Relaxed crystal structures

Rb4SrAs2 (Pnma), relaxed in r2SCAN+rVV10:
{"group": "Pnma", "cell": {"a": 17.391, "b": 5.424, "c": 11.994}, "sites": [["Rb", "4c", 0.5193, 0.25, 0.3846], ["Rb", "4c", 0.3045, 0.25, 0.78], ["Rb", "4c", 0.3527, 0.25, 0.1302], ["Rb", "4c", 0.2968, 0.25, 0.453], ["Sr", "4c", 0.0052, 0.25, 0.6248], ["As", "4c", 0.0926, 0.25, 0.3984], ["As", "4c", 0.1112, 0.25, 0.8324]]}

K4BaAs2 (Pnma), relaxed in r2SCAN+rVV10:
{"group": "Pnma", "cell": {"a": 19.001, "b": 5.563, "c": 9.704}, "sites": [["K", "4c", 0.4499, 0.25, 0.5816], ["K", "4c", 0.3117, 0.25, 0.9052], ["K", "4c", 0.165, 0.25, 0.1531], ["K", "4c", 0.325, 0.25, 0.2937], ["Ba", "4c", 0.0675, 0.25, 0.5883], ["As", "4c", 0, 0.25, 0.2697], ["As", "4c", 0.2387, 0.25, 0.5915]]}

Sr3InAs3 (Pnma), relaxed in r2SCAN+rVV10:
{"group": "Pnma", "cell": {"a": 13.047, "b": 4.44, "c": 14.128}, "sites": [["Sr", "4c", 0.2734, 0.25, 0.2903], ["Sr", "4c", 0.5692, 0.25, 0.3933], ["Sr", "4c", 0.3539, 0.25, 1.0015], ["In", "4c", 0.5561, 0.25, 0.7986], ["As", "4c", 0.6004, 0.25, 0.6128], ["As", "4c", 0.7467, 0.25, 0.8746], ["As", "4c", 0.0463, 0.25, 0.3564]]}

Rb4BaAs2 (Pnma), relaxed in r2SCAN+rVV10:
{"group": "Pnma", "cell": {"a": 17.639, "b": 5.527, "c": 12.124}, "sites": [["Rb", "4c", 0.5222, 0.25, 0.3849], ["Rb", "4c", 0.2989, 0.25, 0.7896], ["Rb", "4c", 0.352, 0.25, 0.136], ["Rb", "4c", 0.3011, 0.25, 0.4588], ["Ba", "4c", 0.0025, 0.25, 0.6294], ["As", "4c", 0.1009, 0.25, 0.4018], ["As", "4c", 0.1098, 0.25, 0.8421]]}

Rb4BaAs2 (Pnma), relaxed in r2SCAN+rVV10:
{"group": "Pnma", "cell": {"a": 19.538, "b": 5.714, "c": 9.943}, "sites": [["Rb", "4c", 0.4507, 0.25, 0.5841], ["Rb", "4c", 0.3262, 0.25, 0.9015], ["Rb", "4c", 0.167, 0.25, 0.1269], ["Rb", "4c", 0.3239, 0.25, 0.2963], ["Ba", "4c", 0.0662, 0.25, 0.5881], ["As", "4c", 0.002, 0.25, 0.2778], ["As", "4c", 0.2324, 0.25, 0.5982]]}

Rb4BaAs2 (Pnma), relaxed in r2SCAN+rVV10:
{"group": "Pnma", "cell": {"a": 9.011, "b": 5.5, "c": 24.371}, "sites": [["Rb", "4c", 0.7521, 0.75, 0.2241], ["Rb", "4c", 0.1091, 0.75, 0.1171], ["Rb", "4c", 0.768, 0.25, 0.102], ["Rb", "4c", 0.3615, 0.25, 0.0274], ["Ba", "4c", 0.4098, 0.25, 0.184], ["As", "4c", 0.5056, 0.75, 0.1084], ["As", "4c", 0.0532, 0.25, 0.1965]]}

Rb4RaAs2 (Pnma), relaxed in r2SCAN+rVV10:
{"group": "Pnma", "cell": {"a": 19.791, "b": 5.771, "c": 10.044}, "sites": [["Rb", "4c", 0.4497, 0.25, 0.5817], ["Rb", "4c", 0.3194, 0.25, 0.9001], ["Rb", "4c", 0.1661, 0.25, 0.1368], ["Rb", "4c", 0.3246, 0.25, 0.2924], ["Ra", "4c", 0.0663, 0.25, 0.5878], ["As", "4c", 0.0016, 0.25, 0.271], ["As", "4c", 0.2357, 0.25, 0.592]]}

Rb4RaAs2 (Pnma), relaxed in r2SCAN+rVV10:
{"group": "Pnma", "cell": {"a": 17.935, "b": 5.55, "c": 12.195}, "sites": [["Rb", "4c", 0.5232, 0.25, 0.3838], ["Rb", "4c", 0.2942, 0.25, 0.7967], ["Rb", "4c", 0.346, 0.25, 0.1404], ["Rb", "4c", 0.3065, 0.25, 0.4637], ["Ra", "4c", 0.0006, 0.25, 0.629], ["As", "4c", 0.109, 0.25, 0.4043], ["As", "4c", 0.108, 0.25, 0.8462]]}

Rb2K2BaAs2 (Pnma), relaxed in r2SCAN+rVV10:
{"group": "Pnma", "cell": {"a": 8.776, "b": 5.45, "c": 24.22}, "sites": [["Rb", "4c", 0.7691, 0.75, 0.2221], ["K", "4c", 0.1262, 0.75, 0.1228], ["K", "4c", 0.7737, 0.25, 0.1015], ["Rb", "4c", 0.3549, 0.25, 0.0286], ["Ba", "4c", 0.4219, 0.25, 0.1849], ["As", "4c", 0.5171, 0.75, 0.1087], ["As", "4c", 0.0552, 0.25, 0.1918]]}

Rb4RaAs2 (P21/m), relaxed in r2SCAN+rVV10:
{"group": "P2_1/m", "cell": {"a": 10.189, "b": 5.884, "c": 9.967, "beta": 109.37}, "sites": [["Rb", "2e", 0.1209, 0.75, 0.5984], ["Rb", "2e", 0.3017, 0.75, 0.0004], ["Rb", "2e", 0.3467, 0.25, 0.8091], ["Rb", "2e", 0.3909, 0.75, 0.4045], ["Ra", "2e", 0.1336, 0.25, 0.1465], ["As", "2e", -0.0029, 0.25, 0.7784], ["As", "2e", 0.4776, 0.25, 0.2202]]}

Rb4RaAs2 (I212121), relaxed in r2SCAN+rVV10:
{"group": "I2_12_12_1", "cell": {"a": 8.167, "b": 8.172, "c": 16.776}, "sites": [["Ra", "4c", 0, 0.25, 0.3874], ["Rb", "4c", 0, 0.25, 0.8929], ["Rb", "4c", 0, 0.25, 0.1097], ["Rb", "4c", 0, 0.25, 0.6209], ["Rb", "4a", 0.7339, 0, 0.25], ["As", "4a", 0.224, 0, 0.25], ["As", "4b", 0.25, 0.5222, 0]]}
